Relaxed surfaces of TiAl3Co4 (R-3m)

Miller indices refer to the conventional cell with roughly a = 4.1 Å, c = 19.9 Å. A slab's termination, or an adsorbate's site, needn't be the most stable one. Unless it was free, the lattice is the bulk crystal's, which may come from another functional.

A (11-20) slab (18 Al, 24 Co and 6 Ti atoms), relaxed in r2SCAN:
48
Lattice="6.9856 0 0 -2.154 6.6293 0 0 0 24.9282" pbc="T T F"
Al 1.22 1.663 7.312
Ti -1.077 3.315 7.348
Al 3.611 4.967 7.311
Al 3.493 0 7.38
Co 5.852 0.813 7.384
Co 3.537 2.496 7.407
Co 1.294 4.133 7.407
Co -1.02 5.816 7.384
Ti 0 0 9.369
Co 2.343 0.834 9.44
Al 4.677 1.645 9.385
Co 0.059 2.496 9.381
Al 2.416 3.315 9.414
Co 4.772 4.134 9.381
Al 0.154 4.984 9.385
Co 2.489 5.795 9.44
Co 5.841 0.83 11.446
Co 3.559 2.489 11.439
Ti -1.077 3.315 11.434
Co 1.272 4.14 11.439
Co -1.01 5.8 11.446
Al 3.493 0 11.451
Al 1.225 1.658 11.451
Al 3.606 4.972 11.451
Ti 0 0 13.494
Co 2.349 0.825 13.489
Al 4.683 1.657 13.477
Co 0.067 2.485 13.482
Al 2.416 3.315 13.477
Co 4.764 4.144 13.482
Al 0.148 4.972 13.477
Co 2.482 5.804 13.489
Al 3.493 0 15.514
Co 5.849 0.819 15.548
Al 1.231 1.67 15.543
Co 3.566 2.481 15.488
Co 1.266 4.149 15.488
Al 3.6 4.96 15.543
Co -1.018 5.81 15.548
Ti -1.077 3.315 15.56
Co 2.371 0.818 17.521
Co 0.057 2.501 17.544
Al 2.416 3.315 17.548
Co 4.775 4.128 17.544
Co 2.46 5.811 17.521
Ti 0 0 17.581
Al 4.688 1.652 17.617
Al 0.143 4.977 17.617

A (01-18) slab (18 Al, 24 Co and 6 Ti atoms, net moment 0.3 μB), relaxed in r2SCAN:
48
Lattice="4.0913 0 0 0 11.2907 0 0 0 24.9875" pbc="T T F"
Al 0 2.783 7.321
Al 0 8.475 7.346
Co 2.046 1.38 7.383
Co 2.046 4.183 7.435
Ti 0 5.658 7.379
Co 2.046 9.841 7.407
Al 0 11.25 7.386
Co 2.046 7.098 7.473
Co 0 1.393 9.442
Ti 2.046 2.803 9.388
Co 0 4.234 9.414
Al 2.046 5.648 9.423
Co 0 7.026 9.426
Al 2.046 11.242 9.391
Al 2.046 8.458 9.45
Co 0 9.84 9.457
Co 2.046 1.402 11.471
Al 0 2.828 11.482
Co 2.046 4.223 11.466
Al 0 5.625 11.474
Co 2.046 7.03 11.479
Al 0 8.428 11.468
Co 2.046 9.857 11.474
Ti 0 11.272 11.462
Al 2.046 0.008 13.519
Co 0 1.405 13.508
Al 2.046 2.811 13.514
Co 0 4.213 13.522
Al 2.046 5.607 13.506
Co 0 7.034 13.517
Ti 2.046 8.454 13.525
Co 0 9.869 13.513
Co 2.046 7.042 15.545
Co 2.046 9.886 15.53
Al 0 11.268 15.537
Co 2.046 1.41 15.561
Al 0 2.787 15.565
Co 2.046 4.201 15.573
Ti 0 5.633 15.6
Al 0 8.484 15.596
Co 0 1.337 17.515
Ti 2.046 2.777 17.608
Co 0 4.253 17.552
Co 0 7.055 17.604
Al 2.046 8.476 17.602
Co 0 9.885 17.58
Al 2.046 11.252 17.642
Al 2.046 5.652 17.666

A (0001) slab (12 Al, 16 Co and 4 Ti atoms, net moment 0.5 μB), relaxed in r2SCAN with the first 10 atoms held:
32
Lattice="4.0913 0 0 0 6.9705 0 0 0 27.9874" pbc="T T F"
Co 2.046 3.302 12.337
Co 0 6.787 12.337
Al 2.046 0.962 13.19
Al 0 4.447 13.19
Co 0 2.1 13.994
Co 2.046 5.585 13.994
Al 2.046 3.238 14.825
Al 0 6.723 14.825
Co 2.046 0.891 15.657
Co 0 4.376 15.657
Co 2.046 3.366 7.584
Al 2.046 0.911 8.182
Al 0 4.701 8.153
Co 0 2.296 8.919
Co 2.046 5.627 9.064
Al 0 6.843 9.754
Al 2.046 3.334 9.918
Co 2.046 0.999 10.657
Co 0 4.505 10.685
Ti 0 2.144 11.479
Ti 2.046 5.654 11.495
Al 0 2.034 16.45
Al 2.046 5.53 16.472
Co 2.046 3.175 17.274
Co 0 6.686 17.292
Ti 0 4.352 18.112
Ti 2.046 0.844 18.203
Co 0 2.036 18.884
Co 2.046 5.455 19.001
Al 2.046 3.067 19.782
Al 0 6.745 19.789
Co 0 4.334 20.451

A (01-15) slab (24 Al, 32 Co and 8 Ti atoms), relaxed in r2SCAN with the first 24 atoms held:
64
Lattice="8.0825 0 0 -2.0788 8.928 0 0 0 24.8771" pbc="T T F"
Al -0.112 3.733 10.613
Al 3.929 3.733 10.613
Co 1.912 2.341 10.96
Co 5.953 2.341 10.96
Al -0.105 0.928 11.288
Al 3.937 0.928 11.288
Co -0.159 8.444 11.617
Co 3.882 8.444 11.617
Al 1.865 7.052 11.964
Al 5.906 7.052 11.964
Co -0.158 5.626 12.276
Co 3.883 5.626 12.276
Ti 1.862 4.214 12.601
Ti 5.903 4.214 12.601
Co -0.16 2.802 12.927
Co 3.881 2.802 12.927
Al 1.858 1.376 13.239
Al 5.9 1.376 13.239
Co 1.804 8.912 13.585
Co 5.845 8.912 13.585
Al -0.213 7.499 13.914
Al 3.828 7.499 13.914
Co 1.811 6.087 14.243
Co 5.852 6.087 14.243
Ti 3.995 0.043 7.469
Ti 8.036 0.043 7.469
Co -0.09 7.524 7.822
Co 3.951 7.524 7.822
Al 1.931 6.092 7.921
Al 5.972 6.092 7.921
Co -0.078 4.686 8.379
Co 3.963 4.686 8.379
Al 1.949 3.217 8.585
Al 5.99 3.217 8.585
Co -0.067 1.856 9.019
Co 3.974 1.856 9.019
Al 1.958 0.517 9.321
Al 6 0.517 9.321
Co 1.904 8.03 9.633
Co 5.946 8.03 9.633
Ti -0.12 6.558 9.959
Ti 3.921 6.558 9.959
Co 1.906 5.151 10.295
Co 5.947 5.151 10.295
Al -0.198 4.694 14.597
Al 3.843 4.694 14.597
Co 1.821 3.278 14.867
Co 5.863 3.278 14.867
Ti -0.196 1.845 15.24
Ti 3.845 1.845 15.24
Co 1.814 0.402 15.58
Co 5.855 0.402 15.58
Al 1.769 7.956 15.87
Al 5.81 7.956 15.87
Co -0.257 6.556 16.17
Co 3.784 6.556 16.17
Al 1.784 5.164 16.539
Al 5.825 5.164 16.539
Co -0.219 3.754 16.86
Co 3.823 3.754 16.86
Al 1.803 2.352 17.147
Al 5.844 2.352 17.147
Co 3.815 0.961 17.424
Co 7.856 0.961 17.424
